Relaxed point defects in Mg2GeO4 (Fd-3m)

Each is one defect in a periodic cell, named by the atoms that it adds and removes. Nearby atoms may have rearranged, and its site needn't be the most stable one. Unless it was free, the lattice is the bulk crystal's, which may come from another functional.

One interstitial Ga atom (GaGe12Mg24O48, charge +3), loosely relaxed in r2SCAN:
85
Lattice="8.248 -4.124 4.124 8.248 4.124 -4.124 4.124 8.248 4.124" pbc="T T T"
O 6.227 2.111 -2.093
Mg 12.436 2.039 -2.009
O 8.252 4.208 -1.968
Mg 10.307 4.255 -2.027
O 10.258 6.247 -1.988
Ge 7.213 3.119 -1.007
Ge 11.35 7.244 -1.009
O 10.415 3.986 -0.086
O 14.444 0.004 -0.002
Mg 16.413 0.144 0.041
Mg 10.342 1.978 -0.018
O 12.369 2.04 -0.009
O 4.117 2.056 -0.014
O 8.277 2.057 -0.018
Mg 4.11 4.101 -0.003
O 6.17 4.143 0.029
Mg 12.429 4.085 -0.021
O 14.414 4.117 0.013
Mg 14.43 6.124 -0.012
O 10.367 8.316 0.032
O 12.564 10.275 -0.003
Mg 8.236 -0.056 0.062
O 12.342 6.179 0.054
O 1.887 0.169 0.16
O 8.238 6.147 0.282
Ge 5.119 0.98 0.994
Ge 13.399 1.023 1.043
Ge 9.359 4.841 0.955
Ge 13.33 9.029 1.111
O 8.381 8.344 1.919
O 14.45 10.26 1.863
O 4.093 -0.059 2.041
O 8.254 -0.015 2.048
O 10.279 2.072 2.036
Mg 16.473 2.12 2.018
Mg 6.136 4.004 2.025
O 12.331 4.122 2.046
O 14.432 6.188 2.045
O 16.499 8.268 2.034
O 10.326 -2.059 2.063
Mg 12.366 -2.031 2.06
Mg 10.309 -0.012 2.058
O 12.359 0.005 2.076
O 6.166 1.995 2.051
Mg 8.223 1.982 2.063
O 14.438 2.073 2.069
O 4.14 4.142 2.065
O 8.218 4.063 2.071
Mg 14.423 4.122 2.065
O 16.479 4.128 2.072
O 10.037 6.128 2.086
Mg 12.406 6.11 2.116
O 6.322 6.175 2.13
Mg 10.367 8.383 2.071
Ge 8.116 6.654 2.179
O 12.304 8.112 2.16
Ge 7.206 -1.015 3.091
Ge 11.326 3.065 3.095
Ge 15.471 7.224 3.078
Mg 16.532 4.279 4.026
O 8.168 6.172 3.973
Ga 6.287 6.709 3.999
O 8.236 -2.001 4.139
Mg 10.298 -2.031 4.122
O 10.322 0.001 4.116
O 8.23 2.025 4.109
O 12.363 2.042 4.131
Mg 14.354 2.047 4.063
O 6.187 4.081 4.103
O 10.296 4.117 4.127
O 14.476 4.078 4.135
O 12.382 6.126 4.139
O 16.52 6.246 4.125
Mg 18.552 6.239 4.118
O 10.294 8.184 4.09
O 14.406 8.25 4.086
Mg 8.278 4.013 4.156
Mg 10.38 6.145 4.203
Ge 9.282 1.016 5.147
Ge 13.439 5.108 5.197
Mg 12.298 2.042 6.129
O 10.297 2.063 6.2
Mg 10.319 4.111 6.191
O 12.389 4.065 6.226
O 10.31 6.166 6.188

One interstitial Ga atom (GaGe12Mg24O48, charge +1), loosely relaxed in r2SCAN:
85
Lattice="8.248 -4.124 4.124 8.248 4.124 -4.124 4.124 8.248 4.124" pbc="T T T"
O 8.266 4.128 -2.076
Mg 10.335 4.128 -2.056
Mg 8.256 6.177 -2.053
O 10.309 6.173 -2.083
O 10.567 2.216 -1.897
Mg 12.557 2.22 -1.889
Ge 7.241 3.07 -1.058
Ge 11.402 7.15 -1.099
O 12.066 10.517 -0.122
O 2.045 -0.007 0.008
Mg 8.22 -0.024 0.036
O 10.299 0.013 0.004
O 14.366 0.082 -0.04
Mg 16.458 0.054 -0.006
Mg 2.078 2.042 -0.019
O 8.273 2.025 -0.037
O 4.124 2.062 -0.016
Mg 10.342 2.093 0.023
Mg 4.164 4.11 -0.011
O 6.208 4.121 -0.036
O 14.456 4.098 0.012
O 10.379 4.166 -0.025
Mg 12.387 4.161 0.037
Mg 6.215 6.185 0.007
O 8.281 6.234 -0.012
O 12.432 6.217 0.025
O 10.525 8.296 0.042
O 12.4 2.124 0.086
Ge 12.496 9.011 0.754
Ge 5.154 1.036 1.026
Ge 9.317 5.16 0.98
Ga 14.797 9.209 0.959
Ge 13.411 1.07 1.087
O 8.335 4.055 1.933
O 8.288 -0.021 2.045
O 6.235 2.026 2.004
Mg 8.255 2.01 1.995
Mg 6.277 4.071 1.973
O 14.421 6.192 2.029
O 8.206 8.253 2.047
O 16.379 8.302 1.987
O 10.298 10.282 2.033
O 10.33 -2.058 2.067
Mg 12.36 -2.047 2.072
Mg 10.333 -0.003 2.07
O 12.38 -0.01 2.074
O 4.144 0.076 2.12
O 10.339 2.053 2.062
O 14.474 2.082 2.103
O 4.179 4.13 2.063
O 12.417 4.144 2.065
Mg 14.464 4.126 2.072
O 16.537 4.102 2.103
O 6.167 6.146 2.066
O 10.26 6.163 2.107
Mg 12.345 6.166 2.1
Mg 10.156 8.192 2.188
O 12.073 8.128 2.255
Ge 7.265 -1.029 3.101
Ge 11.412 3.068 3.071
Ge 7.166 7.224 3.069
Ge 15.414 7.2 3.107
O 6.633 3.824 3.827
Mg 8.533 3.888 3.905
O 8.282 -2.055 4.148
O 10.385 -0.059 4.128
O 8.338 1.917 4.052
Mg 6.276 1.976 4.069
O 12.413 2.035 4.127
O 10.415 4.123 4.134
O 14.455 4.116 4.122
Mg 16.496 4.127 4.122
Mg 10.342 6.156 4.142
O 12.385 6.179 4.133
O 16.456 6.172 4.13
Mg 18.4 6.327 4.073
O 8.123 6.109 4.18
O 10.24 8.166 4.172
Ge 9.33 0.958 5.145
Ge 13.42 5.154 5.156
O 10.261 2.094 6.155
Mg 12.34 2.09 6.156
Mg 10.339 4.141 6.172
O 12.383 4.135 6.187
O 10.363 6.175 6.18

One interstitial Ga atom (GaGe12Mg24O48, charge +2, atomic moments summing to 0.9 μB), loosely relaxed in r2SCAN:
85
Lattice="8.248 -4.124 4.124 8.248 4.124 -4.124 4.124 8.248 4.124" pbc="T T T"
Mg 12.426 2.044 -2.017
O 8.237 4.172 -2.01
Mg 10.285 4.261 -1.989
O 10.285 6.253 -2.022
Ge 7.218 3.104 -1.012
Ge 11.363 7.24 -1.02
Mg 16.403 0.144 0.043
O 8.267 2.027 -0.027
Mg 10.317 2.021 0.002
O 12.351 2.048 -0.015
O 4.12 2.057 -0.014
O 10.352 4.047 -0.025
Mg 4.118 4.102 -0.005
O 6.175 4.136 0.02
Mg 12.393 4.1 -0.007
O 14.402 4.116 0.005
O 8.254 6.183 0.012
O 12.373 6.185 0.03
O 10.378 8.311 0.021
O 12.543 10.268 0.019
Mg 8.235 -0.061 0.065
O 1.882 0.165 0.176
Ge 5.114 0.98 1.005
Ge 13.388 1.026 1.032
Ge 9.314 5.018 1.004
Ge 13.321 9.026 1.128
O 8.37 8.358 1.925
O 14.427 10.264 1.896
O 10.295 2.042 2.047
O 14.431 2.068 2.048
Mg 16.482 2.107 2.04
Mg 6.155 4.017 2.024
O 14.427 6.186 2.045
O 16.497 8.26 2.035
O 10.351 10.332 2.034
O 10.33 -2.062 2.071
Mg 12.377 -2.038 2.057
O 4.078 -0.046 2.06
O 8.256 -0.016 2.055
Mg 10.314 -0.017 2.056
O 12.365 -0.006 2.07
O 6.169 1.999 2.05
Mg 8.234 1.989 2.054
O 8.232 4.013 2.055
O 4.149 4.141 2.056
O 12.367 4.096 2.05
Mg 14.429 4.118 2.061
O 16.48 4.136 2.054
O 10.313 6.143 2.073
Mg 12.386 6.095 2.112
O 6.213 6.182 2.148
Mg 10.361 8.323 2.068
Ge 8.043 6.669 2.234
O 12.311 8.106 2.175
Ge 7.201 -1.017 3.091
Ge 11.331 3.064 3.086
Ge 15.469 7.218 3.08
Mg 16.543 4.229 4.024
Ga 6.265 6.696 4.036
O 8.233 -2 4.142
Mg 10.303 -2.036 4.127
O 10.328 0 4.113
Mg 6.186 2.001 4.109
O 8.233 2.029 4.107
O 12.372 2.042 4.125
Mg 14.381 2.043 4.052
Mg 8.277 4.029 4.139
O 6.183 4.089 4.114
O 10.3 4.11 4.126
O 14.473 4.079 4.136
O 8.15 6.175 4.084
O 16.516 6.225 4.117
Mg 18.553 6.225 4.121
O 10.288 8.184 4.107
O 18.552 8.247 4.113
O 14.415 8.258 4.091
Mg 10.378 6.143 4.176
O 12.394 6.128 4.154
Ge 9.287 1.02 5.141
Ge 13.442 5.105 5.201
Mg 12.316 2.046 6.129
O 10.308 2.062 6.196
Mg 10.315 4.109 6.184
O 12.379 4.075 6.234
O 10.309 6.165 6.185
